Relaxed surfaces of Ba2Rh3 (P-3m1)

Miller indices refer to the conventional cell with roughly a = 4.5 Å, c = 7.8 Å. A slab's termination, or an adsorbate's site, needn't be the most stable one. Unless it was free, the lattice is the bulk crystal's, which may come from another functional.

A (0001) slab (Ba2Rh3), relaxed in RPBE:
5
Lattice="4.4889 0 0 -2.2444 3.8875 0 0 0 20.7192" pbc="T T F"
Ba 0 2.592 7.972
Rh 2.244 1.296 9.847
Rh 0 0 10.36
Rh 0 2.592 10.872
Ba 2.244 1.296 12.747

A (0001) slab with H added as an adsorbate (Ba6HRh9), relaxed in RPBE with the first 9 atoms held:
16
Lattice="0 7.775 0 -6.7333 3.8875 0 0 0 20.7192" pbc="T T F"
Ba -4.489 2.592 6.72
Ba 0 2.592 6.72
Ba -2.244 6.479 6.72
Rh -2.244 1.296 8.599
Rh -4.489 5.183 8.599
Rh 0 5.183 8.599
Rh 0 0 9.11
Rh -2.244 3.887 9.11
Rh -4.489 7.775 9.11
Rh 0 2.592 9.478
Rh -4.489 2.592 9.62
Rh -2.245 6.479 9.62
Ba -2.103 1.376 11.57
Ba 0 5.019 11.57
Ba -4.63 5.263 11.57
H 0 2.59 12.986

A (0001) slab with H added as an adsorbate (Ba6HRh9), relaxed in RPBE with the first 9 atoms held:
16
Lattice="0 7.775 0 -6.7333 3.8875 0 0 0 20.7192" pbc="T T F"
Ba -4.489 2.592 6.72
Ba 0 2.592 6.72
Ba -2.244 6.479 6.72
Rh -2.244 1.296 8.599
Rh -4.489 5.183 8.599
Rh 0 5.183 8.599
Rh 0 0 9.11
Rh -2.244 3.887 9.11
Rh -4.489 7.775 9.11
Rh 0 2.592 9.604
Rh -2.244 6.479 9.604
Rh -4.489 2.592 9.869
Ba -2.157 1.245 11.53
H -4.489 2.592 11.54
Ba -0.088 5.133 11.53
Ba -4.489 5.284 11.53
